Relaxed structures from a DFT study of butanal adsorbed on amorphous SiO2 with 4.1 F per nm²

They can include metastable forms and reference structures, such as a clean host or a free molecule. Learned potentials proposed many of the starting structures, and made any amorphous part.

A slab (C4F6H14O55Si29), relaxed in r2SCAN+rVV10 with the first 34 atoms held:
108
Lattice="12.0481 0 0 -0.1842 12.0409 0 0 0 31" pbc="T T F"
H 6.495 8.504 5
H 1.397 2.37 5.221
H 5.891 4.253 5.189
H 11.44 11.547 5.236
O 0.269 11.591 5.618
O 0.771 2.226 5.933
O 8.161 3.645 6.092
H 10.633 4.226 6.212
Si 6.606 3.958 6.436
Si 6.571 8.685 6.449
Si 0.771 0.764 6.654
O 7.192 10.182 6.744
H 2.94 4.14 6.884
Si 9.444 3.98 7.027
O 5.941 2.668 7.147
O 7.549 7.546 7.092
O 5.076 8.57 7.086
O 2.237 0.405 7.21
O 6.488 5.182 7.481
O 9.145 0.083 7.704
O 11.695 0.874 7.784
O 9.067 5.368 7.81
O 3.884 10.753 7.875
O 9.703 2.679 7.951
Si 7.654 6.183 7.968
Si 7.948 10.878 8
Si 3.326 0.06 8.346
Si 10.2 1.178 8.301
Si 4.285 9.267 8.312
O 8.806 9.659 8.647
O 2.967 8.441 8.835
O 6.863 11.426 9.101
O 5.329 9.28 9.562
O 2.308 11.819 9.685
Si 3.018 4.294 8.326
O 2.994 5.889 8.477
O 4.471 1.167 8.647
Si 5.363 2.516 8.671
O 4.397 3.766 8.974
O 1.809 3.576 9.135
O 7.297 6.448 9.52
Si 2.839 7.027 9.578
O 6.576 2.641 9.758
O 10.347 1.098 9.901
Si 9.171 9.467 10.222
O 1.394 6.808 10.291
O 11.697 3.334 10.511
O 10.657 9.974 10.505
Si 1.266 3.312 10.638
O 4.115 7.039 10.594
O 9.047 3.186 10.745
O 8.989 7.952 10.739
Si 7.097 11.494 10.708
Si 10.458 2.38 10.895
Si 4.964 8.403 10.923
Si 7.619 2.443 10.974
Si 7.65 7.071 10.958
Si 1.975 0.28 11.126
O 7.95 0.866 11.067
O 8.144 10.347 11.098
O 1.819 1.898 11.198
O 0.303 11.761 11.313
O 6.392 7.938 11.527
O 1.695 4.57 11.614
O 4.403 2.442 11.73
H 4.922 4.386 11.663
Si 1.165 6.11 11.74
O 5.843 11.347 11.726
Si 11.412 10.568 11.798
O 3.997 9.267 11.884
O 7.977 5.915 12.034
C 4.502 3.535 12.244
O 11.699 6.101 12.348
O 0.234 9.319 12.345
O 2.697 11.603 12.264
O 10.748 1.832 12.377
O 7.176 2.819 12.497
O 1.927 7.15 12.746
O 10.38 11.238 12.874
Si 3.341 10.289 12.961
Si 10.32 0.705 13.441
Si 1.142 8.456 13.371
Si 5.892 11.382 13.365
Si 8.55 5.654 13.506
C 4.108 3.857 13.647
F 9.228 4.231 13.563
H 3.606 4.833 13.634
Si 7.439 1.902 13.822
H 2.356 2.636 13.78
F 7.089 10.482 13.849
O 6.246 0.828 13.937
O 8.805 1.045 13.872
Si 11.296 6.481 13.892
O 9.699 6.703 13.939
O 2.277 9.475 13.889
O 4.52 10.786 13.938
H 5.048 4.053 14.188
H 3.815 1.848 14.333
C 3.275 2.797 14.35
O 0.068 7.789 14.401
F 7.374 5.708 14.535
F 11.235 0.861 14.709
F 11.689 5.276 14.824
F 7.343 2.852 15.065
C 2.94 3.194 15.78
H 2.376 4.13 15.808
H 2.334 2.43 16.269
H 3.847 3.334 16.373

A slab (C4F6H14O55Si29), relaxed in r2SCAN+rVV10 with the first 34 atoms held:
108
Lattice="12.0481 0 0 -0.1842 12.0409 0 0 0 31" pbc="T T F"
H 6.495 8.504 5
H 1.397 2.37 5.221
H 5.891 4.253 5.189
H 11.44 11.547 5.236
O 0.269 11.591 5.618
O 0.771 2.226 5.933
O 8.161 3.645 6.092
H 10.633 4.226 6.212
Si 6.606 3.958 6.436
Si 6.571 8.685 6.449
Si 0.771 0.764 6.654
O 7.192 10.182 6.744
H 2.94 4.14 6.884
Si 9.444 3.98 7.027
O 5.941 2.668 7.147
O 7.549 7.546 7.092
O 5.076 8.57 7.086
O 2.237 0.405 7.21
O 6.488 5.182 7.481
O 9.145 0.083 7.704
O 11.695 0.874 7.784
O 9.067 5.368 7.81
O 3.884 10.753 7.875
O 9.703 2.679 7.951
Si 7.654 6.183 7.968
Si 7.948 10.878 8
Si 3.326 0.06 8.346
Si 10.2 1.178 8.301
Si 4.285 9.267 8.312
O 8.806 9.659 8.647
O 2.967 8.441 8.835
O 6.863 11.426 9.101
O 5.329 9.28 9.562
O 2.308 11.819 9.685
Si 3.018 4.294 8.327
O 2.991 5.889 8.478
O 4.47 1.168 8.649
Si 5.363 2.517 8.67
O 4.399 3.768 8.972
O 1.811 3.574 9.137
O 7.297 6.448 9.52
Si 2.837 7.027 9.579
O 6.575 2.64 9.758
O 10.348 1.098 9.901
Si 9.171 9.468 10.222
O 1.392 6.811 10.291
O 11.7 3.332 10.513
O 10.657 9.976 10.505
Si 1.269 3.311 10.64
O 4.115 7.039 10.594
O 9.048 3.186 10.744
O 8.989 7.953 10.739
Si 7.096 11.494 10.709
Si 10.458 2.379 10.896
Si 4.963 8.402 10.923
Si 7.619 2.443 10.973
Si 7.651 7.071 10.958
Si 1.976 0.28 11.127
O 7.95 0.866 11.067
O 8.143 10.346 11.098
O 1.823 1.898 11.202
O 0.305 11.761 11.316
O 6.392 7.937 11.527
H 4.958 4.424 11.599
O 1.695 4.572 11.613
O 4.397 2.496 11.738
Si 1.164 6.112 11.741
O 5.843 11.348 11.726
Si 11.411 10.569 11.8
O 3.997 9.266 11.883
O 7.977 5.915 12.035
C 4.526 3.602 12.214
O 11.698 6.102 12.349
O 0.231 9.319 12.347
O 2.702 11.605 12.264
O 10.746 1.832 12.379
O 7.176 2.82 12.495
O 1.926 7.152 12.747
O 10.377 11.24 12.874
Si 3.342 10.289 12.962
Si 10.316 0.706 13.443
Si 1.141 8.457 13.372
Si 5.892 11.383 13.366
Si 8.55 5.657 13.507
C 4.155 3.981 13.608
F 9.226 4.233 13.566
H 3.653 4.956 13.562
Si 7.434 1.904 13.821
H 2.417 2.747 13.798
F 7.091 10.486 13.849
O 6.241 0.83 13.935
O 8.801 1.046 13.873
Si 11.296 6.482 13.893
O 9.699 6.705 13.94
O 2.276 9.477 13.889
O 4.522 10.782 13.938
H 5.102 4.198 14.128
H 3.88 2.009 14.406
C 3.33 2.952 14.365
O 0.069 7.789 14.403
F 7.373 5.713 14.536
F 11.229 0.862 14.713
F 11.686 5.276 14.825
F 7.335 2.855 15.063
H 2.4 4.355 15.734
C 2.978 3.428 15.767
H 2.38 2.687 16.297
H 3.88 3.618 16.355

A slab (C4F6H14O55Si29), relaxed in r2SCAN+rVV10 with the first 34 atoms held:
108
Lattice="12.0481 0 0 -0.1842 12.0409 0 0 0 31" pbc="T T F"
H 6.495 8.504 5
H 1.397 2.37 5.221
H 5.891 4.253 5.189
H 11.44 11.547 5.236
O 0.269 11.591 5.618
O 0.771 2.226 5.933
O 8.161 3.645 6.092
H 10.633 4.226 6.212
Si 6.606 3.958 6.436
Si 6.571 8.685 6.449
Si 0.771 0.764 6.654
O 7.192 10.182 6.744
H 2.94 4.14 6.884
Si 9.444 3.98 7.027
O 5.941 2.668 7.147
O 7.549 7.546 7.092
O 5.076 8.57 7.086
O 2.237 0.405 7.21
O 6.488 5.182 7.481
O 9.145 0.083 7.704
O 11.695 0.874 7.784
O 9.067 5.368 7.81
O 3.884 10.753 7.875
O 9.703 2.679 7.951
Si 7.654 6.183 7.968
Si 7.948 10.878 8
Si 3.326 0.06 8.346
Si 10.2 1.178 8.301
Si 4.285 9.267 8.312
O 8.806 9.659 8.647
O 2.967 8.441 8.835
O 6.863 11.426 9.101
O 5.329 9.28 9.562
O 2.308 11.819 9.685
Si 3.014 4.301 8.329
O 3.02 5.894 8.476
O 4.47 1.163 8.659
Si 5.357 2.514 8.66
O 4.378 3.744 8.991
O 1.796 3.599 9.137
O 7.318 6.446 9.524
Si 2.853 7.029 9.582
O 6.53 2.618 9.788
O 10.341 1.099 9.902
Si 9.186 9.475 10.22
O 1.399 6.805 10.276
O 11.721 3.291 10.53
O 10.665 10.02 10.49
O 4.123 7.043 10.602
Si 1.289 3.32 10.651
O 9.016 7.959 10.736
Si 7.106 11.489 10.709
O 9.037 3.186 10.757
Si 10.451 2.374 10.904
Si 4.963 8.411 10.936
Si 7.608 2.439 10.979
Si 7.659 7.095 10.957
Si 1.995 0.295 11.13
O 7.959 0.866 11.059
O 8.158 10.351 11.099
O 1.943 1.929 11.196
O 0.307 11.823 11.332
O 6.421 7.992 11.493
O 1.681 4.584 11.622
Si 1.16 6.126 11.732
O 5.858 11.351 11.735
O 3.955 9.321 11.809
Si 11.41 10.614 11.791
O 7.962 5.951 12.056
O 11.69 6.123 12.334
O 0.232 9.363 12.329
O 2.719 11.637 12.277
O 10.728 1.845 12.395
O 7.099 2.8 12.479
H 4.123 2.783 12.748
O 1.91 7.179 12.73
H 3.917 5.297 12.778
O 10.366 11.264 12.868
Si 3.349 10.291 12.951
H 5.483 4.781 13.335
Si 1.134 8.488 13.351
Si 5.904 11.358 13.377
Si 10.283 0.72 13.453
Si 8.537 5.693 13.525
F 9.177 4.251 13.577
C 4.421 4.764 13.586
C 3.927 3.328 13.674
Si 7.385 1.91 13.818
O 4.873 7.572 13.847
O 6.22 0.809 13.949
O 8.765 1.071 13.864
H 2.85 3.289 13.857
Si 11.3 6.506 13.879
O 9.706 6.723 13.944
O 2.268 9.5 13.878
F 7.116 10.483 13.86
O 4.531 10.759 13.934
O 0.062 7.822 14.384
H 4.418 2.788 14.487
F 7.397 5.772 14.593
F 11.175 0.867 14.738
F 11.709 5.306 14.811
C 4.54 6.971 14.841
C 4.211 5.516 14.887
F 7.282 2.873 15.05
H 3.165 5.449 15.227
H 4.789 5.075 15.71
H 4.445 7.512 15.808

A slab (C4F6H14O55Si29), relaxed in r2SCAN+rVV10 with the first 34 atoms held:
108
Lattice="12.0481 0 0 -0.1842 12.0409 0 0 0 31" pbc="T T F"
H 6.495 8.504 5
H 1.397 2.37 5.221
H 5.891 4.253 5.189
H 11.44 11.547 5.236
O 0.269 11.591 5.618
O 0.771 2.226 5.933
O 8.161 3.645 6.092
H 10.633 4.226 6.212
Si 6.606 3.958 6.436
Si 6.571 8.685 6.449
Si 0.771 0.764 6.654
O 7.192 10.182 6.744
H 2.94 4.14 6.884
Si 9.444 3.98 7.027
O 5.941 2.668 7.147
O 7.549 7.546 7.092
O 5.076 8.57 7.086
O 2.237 0.405 7.21
O 6.488 5.182 7.481
O 9.145 0.083 7.704
O 11.695 0.874 7.784
O 9.067 5.368 7.81
O 3.884 10.753 7.875
O 9.703 2.679 7.951
Si 7.654 6.183 7.968
Si 7.948 10.878 8
Si 3.326 0.06 8.346
Si 10.2 1.178 8.301
Si 4.285 9.267 8.312
O 8.806 9.659 8.647
O 2.967 8.441 8.835
O 6.863 11.426 9.101
O 5.329 9.28 9.562
O 2.308 11.819 9.685
Si 3.018 4.294 8.327
O 3.003 5.89 8.474
O 4.47 1.165 8.652
Si 5.362 2.516 8.669
O 4.39 3.757 8.977
O 1.802 3.582 9.133
O 7.301 6.45 9.521
Si 2.84 7.025 9.576
O 6.562 2.626 9.768
O 10.345 1.098 9.902
Si 9.173 9.469 10.221
O 1.391 6.801 10.28
O 11.697 3.329 10.515
O 10.66 9.979 10.5
Si 1.267 3.317 10.638
O 4.112 7.043 10.599
O 9.039 3.188 10.741
O 8.99 7.956 10.742
Si 7.099 11.497 10.709
Si 10.45 2.382 10.894
Si 4.964 8.404 10.923
Si 7.608 2.447 10.983
Si 7.651 7.073 10.96
Si 1.978 0.285 11.123
O 7.949 0.869 11.073
O 8.148 10.351 11.098
O 1.833 1.905 11.201
O 0.306 11.769 11.315
O 6.392 7.94 11.528
O 1.692 4.572 11.615
Si 1.167 6.113 11.734
O 5.849 11.346 11.732
Si 11.413 10.573 11.794
O 4.437 2.464 11.878
O 4 9.274 11.883
O 7.981 5.923 12.041
O 0.235 9.326 12.343
O 2.703 11.618 12.268
O 10.737 1.835 12.378
O 11.704 6.103 12.351
O 7.188 2.818 12.511
H 4.471 4.919 12.7
O 1.928 7.167 12.726
O 10.38 11.239 12.871
C 4.103 2.848 12.976
Si 3.345 10.296 12.96
Si 10.323 0.704 13.442
Si 1.146 8.464 13.365
Si 5.899 11.382 13.37
C 4.39 4.208 13.529
Si 8.559 5.666 13.51
F 9.235 4.242 13.57
H 3.561 2.158 13.662
Si 7.45 1.899 13.829
O 6.25 0.828 13.945
O 8.81 1.033 13.887
Si 11.305 6.487 13.894
O 9.708 6.715 13.941
O 2.28 9.484 13.886
F 7.092 10.481 13.858
O 4.522 10.791 13.94
H 5.394 4.147 13.973
H 2.406 4.741 14.186
H 3.928 6.765 14.45
O 0.081 7.794 14.401
C 3.412 4.666 14.607
F 7.391 5.724 14.55
F 11.247 0.86 14.703
F 11.693 5.285 14.831
F 7.356 2.845 15.076
C 3.828 5.996 15.22
H 3.355 3.901 15.388
H 4.792 5.907 15.726
H 3.094 6.343 15.948

A slab (C4F6H14O55Si29), relaxed in r2SCAN+rVV10 with the first 34 atoms held:
108
Lattice="12.0481 0 0 -0.1842 12.0409 0 0 0 31" pbc="T T F"
H 6.495 8.504 5
H 1.397 2.37 5.221
H 5.891 4.253 5.189
H 11.44 11.547 5.236
O 0.269 11.591 5.618
O 0.771 2.226 5.933
O 8.161 3.645 6.092
H 10.633 4.226 6.212
Si 6.606 3.958 6.436
Si 6.571 8.685 6.449
Si 0.771 0.764 6.654
O 7.192 10.182 6.744
H 2.94 4.14 6.884
Si 9.444 3.98 7.027
O 5.941 2.668 7.147
O 7.549 7.546 7.092
O 5.076 8.57 7.086
O 2.237 0.405 7.21
O 6.488 5.182 7.481
O 9.145 0.083 7.704
O 11.695 0.874 7.784
O 9.067 5.368 7.81
O 3.884 10.753 7.875
O 9.703 2.679 7.951
Si 7.654 6.183 7.968
Si 7.948 10.878 8
Si 3.326 0.06 8.346
Si 10.2 1.178 8.301
Si 4.285 9.267 8.312
O 8.806 9.659 8.647
O 2.967 8.441 8.835
O 6.863 11.426 9.101
O 5.329 9.28 9.562
O 2.308 11.819 9.685
Si 2.973 4.287 8.334
O 3.018 5.883 8.473
Si 5.337 2.518 8.642
O 4.476 1.153 8.654
O 4.334 3.72 8.994
O 1.744 3.582 9.136
O 7.313 6.441 9.528
Si 2.876 7.02 9.582
O 6.551 2.657 9.7
O 10.28 1.089 9.908
Si 9.243 9.487 10.207
O 1.464 6.744 10.323
O 10.777 9.832 10.482
O 11.685 3.215 10.604
O 4.157 7.055 10.587
Si 1.256 3.258 10.655
O 8.976 7.994 10.743
Si 7.156 11.533 10.711
O 8.999 3.209 10.812
Si 4.975 8.429 10.929
Si 10.379 2.33 10.956
Si 7.529 2.524 10.969
Si 7.643 7.107 10.951
Si 1.961 0.247 11.127
O 7.857 0.952 11.129
O 8.33 10.497 11.077
O 1.902 1.87 11.197
O 0.295 11.705 11.309
O 6.418 8.013 11.514
O 1.722 4.48 11.635
Si 11.693 10.294 11.729
O 5.934 11.255 11.741
Si 1.26 6.029 11.765
O 0.765 9.128 11.927
O 4.025 9.289 11.9
O 7.944 6.014 12.105
O 6.822 3 12.346
O 11.77 6.08 12.312
O 2.708 11.612 12.266
O 10.562 1.772 12.446
O 2.089 6.978 12.806
Si 3.38 10.319 12.974
Si 1.356 8.377 13.249
O 11.023 10.508 13.172
H 9.086 9.904 13.363
Si 5.949 11.387 13.375
Si 8.31 6.259 13.652
O 6.393 0.844 13.849
Si 7.043 2.316 13.807
Si 11.315 6.582 13.794
O 9.753 6.95 13.801
Si 9.919 1.322 13.852
O 2.367 9.445 13.905
C 9.809 10.532 13.879
O 4.529 10.896 13.933
O 9.265 11.834 13.855
F 7.004 10.385 13.966
O 8.605 2.203 14.162
O 0.136 7.889 14.212
F 7.258 7.189 14.342
F 8.325 4.882 14.393
F 11.567 5.428 14.83
F 10.995 1.657 14.948
F 6.284 3.18 14.866
H 10.164 8.969 15.252
C 10.008 10.047 15.301
H 0.023 10.622 15.479
H 9.057 10.201 15.818
C 11.156 10.685 16.073
H 10.962 11.746 16.236
H 11.619 8.937 17.271
C 11.369 9.992 17.412
H 10.469 10.04 18.029
H 0.133 10.455 17.973

A slab (C4F6H14O55Si29), relaxed in r2SCAN+rVV10 with the first 34 atoms held:
108
Lattice="12.0481 0 0 -0.1842 12.0409 0 0 0 31" pbc="T T F"
H 6.495 8.504 5
H 1.397 2.37 5.221
H 5.891 4.253 5.189
H 11.44 11.547 5.236
O 0.269 11.591 5.618
O 0.771 2.226 5.933
O 8.161 3.645 6.092
H 10.633 4.226 6.212
Si 6.606 3.958 6.436
Si 6.571 8.685 6.449
Si 0.771 0.764 6.654
O 7.192 10.182 6.744
H 2.94 4.14 6.884
Si 9.444 3.98 7.027
O 5.941 2.668 7.147
O 7.549 7.546 7.092
O 5.076 8.57 7.086
O 2.237 0.405 7.21
O 6.488 5.182 7.481
O 9.145 0.083 7.704
O 11.695 0.874 7.784
O 9.067 5.368 7.81
O 3.884 10.753 7.875
O 9.703 2.679 7.951
Si 7.654 6.183 7.968
Si 7.948 10.878 8
Si 3.326 0.06 8.346
Si 10.2 1.178 8.301
Si 4.285 9.267 8.312
O 8.806 9.659 8.647
O 2.967 8.441 8.835
O 6.863 11.426 9.101
O 5.329 9.28 9.562
O 2.308 11.819 9.685
Si 2.987 4.289 8.328
O 3.015 5.886 8.458
Si 5.334 2.52 8.637
O 4.465 1.161 8.655
O 4.352 3.738 8.99
O 1.778 3.557 9.129
O 7.34 6.449 9.533
Si 2.889 7.015 9.577
O 6.549 2.646 9.689
O 10.298 1.118 9.916
Si 9.299 9.501 10.189
O 1.489 6.724 10.334
O 10.869 9.799 10.351
O 11.692 3.27 10.53
Si 1.261 3.249 10.639
O 4.185 7.04 10.566
O 8.988 3.254 10.742
O 9.011 8.018 10.741
Si 7.209 11.543 10.704
Si 10.381 2.407 10.912
Si 7.536 2.546 10.947
Si 5 8.413 10.918
Si 7.686 7.125 10.95
O 8.425 10.553 11.045
Si 1.969 0.218 11.147
O 7.869 0.977 11.136
O 1.849 1.84 11.2
O 0.323 11.644 11.449
O 6.444 8.014 11.508
O 1.744 4.452 11.634
Si 11.697 10.194 11.682
O 5.997 11.226 11.735
Si 1.297 6.004 11.775
O 0.797 9.067 11.92
O 4.038 9.264 11.883
O 8.003 6.042 12.11
O 6.845 3.052 12.32
O 11.816 6.067 12.343
O 2.781 11.617 12.258
O 10.571 1.977 12.444
O 2.153 6.946 12.806
O 10.691 10.169 12.944
Si 3.438 10.309 12.962
Si 1.42 8.344 13.244
Si 6.006 11.411 13.362
Si 8.366 6.27 13.659
O 6.311 0.903 13.788
Si 7.012 2.35 13.777
Si 11.366 6.579 13.825
O 9.808 6.952 13.839
Si 9.978 1.494 13.857
O 2.402 9.45 13.886
O 4.617 10.83 13.921
O 9.598 11.943 13.872
F 7.167 10.558 13.981
C 10.577 10.957 14.11
O 8.561 2.181 14.165
O 0.22 7.868 14.234
H 11.543 11.442 14.32
F 8.375 4.877 14.374
F 7.305 7.182 14.361
F 6.267 3.23 14.832
F 11.618 5.424 14.861
F 11.011 1.936 14.958
H 9.23 9.57 14.965
C 10.137 10.097 15.272
H 10.912 9.351 15.451
H 9.072 11.611 16.366
C 9.886 10.902 16.541
H 10.773 11.499 16.781
H 8.644 9.409 17.498
C 9.537 9.999 17.716
H 10.35 9.303 17.932
H 9.343 10.578 18.619

A slab (C4F6H14O55Si29), relaxed in r2SCAN+rVV10 with the first 34 atoms held:
108
Lattice="12.0481 0 0 -0.1842 12.0409 0 0 0 31" pbc="T T F"
H 6.495 8.504 5
H 1.397 2.37 5.221
H 5.891 4.253 5.189
H 11.44 11.547 5.236
O 0.269 11.591 5.618
O 0.771 2.226 5.933
O 8.161 3.645 6.092
H 10.633 4.226 6.212
Si 6.606 3.958 6.436
Si 6.571 8.685 6.449
Si 0.771 0.764 6.654
O 7.192 10.182 6.744
H 2.94 4.14 6.884
Si 9.444 3.98 7.027
O 5.941 2.668 7.147
O 7.549 7.546 7.092
O 5.076 8.57 7.086
O 2.237 0.405 7.21
O 6.488 5.182 7.481
O 9.145 0.083 7.704
O 11.695 0.874 7.784
O 9.067 5.368 7.81
O 3.884 10.753 7.875
O 9.703 2.679 7.951
Si 7.654 6.183 7.968
Si 7.948 10.878 8
Si 3.326 0.06 8.346
Si 10.2 1.178 8.301
Si 4.285 9.267 8.312
O 8.806 9.659 8.647
O 2.967 8.441 8.835
O 6.863 11.426 9.101
O 5.329 9.28 9.562
O 2.308 11.819 9.685
Si 2.964 4.281 8.333
O 2.992 5.879 8.458
Si 5.328 2.523 8.632
O 4.468 1.158 8.655
O 4.331 3.727 8.993
O 1.749 3.558 9.143
O 7.33 6.459 9.526
Si 2.879 7.013 9.573
O 6.56 2.662 9.659
O 10.283 1.091 9.914
Si 9.258 9.519 10.212
O 1.476 6.734 10.332
O 10.807 9.858 10.45
O 11.709 3.185 10.639
O 4.182 7.027 10.553
Si 1.279 3.236 10.669
O 9.006 3.24 10.732
O 8.994 8.026 10.748
Si 7.161 11.56 10.706
Si 7.538 2.567 10.924
Si 7.678 7.119 10.949
Si 4.995 8.4 10.913
Si 10.364 2.346 10.95
O 7.827 0.992 11.146
O 8.348 10.541 11.069
Si 2.005 0.229 11.151
O 1.935 1.854 11.22
O 0.341 11.695 11.414
O 6.432 7.995 11.52
O 1.748 4.464 11.639
Si 11.696 10.271 11.732
O 5.913 11.282 11.706
Si 1.282 6.01 11.772
O 0.767 9.102 11.929
O 4.023 9.24 11.88
O 8.008 6.004 12.065
O 6.841 3.14 12.266
O 11.798 6.059 12.337
O 2.789 11.597 12.268
O 10.431 1.847 12.472
O 2.125 6.961 12.802
Si 3.434 10.278 12.967
O 10.816 10.388 13.083
Si 1.385 8.354 13.24
Si 5.889 11.571 13.319
O 5.916 1.093 13.647
Si 8.433 6.062 13.61
Si 6.852 2.406 13.712
Si 11.349 6.57 13.822
O 9.779 6.911 13.837
O 2.389 9.437 13.893
O 4.625 10.786 13.923
H 11.838 11.967 13.922
Si 9.863 1.555 13.951
F 7.201 11.002 13.961
O 8.324 1.945 14.143
F 8.707 4.589 14.085
O 0.178 7.874 14.218
C 11 11.294 14.163
O 9.812 12.032 14.294
F 7.29 6.671 14.484
F 6.238 3.392 14.76
F 10.737 2.414 14.94
F 11.631 5.428 14.863
H 0.143 9.999 15.357
C 11.265 10.564 15.459
H 10.456 9.842 15.609
H 0.256 0.249 16.423
C 11.38 11.512 16.647
H 10.429 12.028 16.797
H 0.698 10.282 17.8
C 11.779 10.774 17.918
H 11.045 10.005 18.168
H 11.85 11.456 18.766
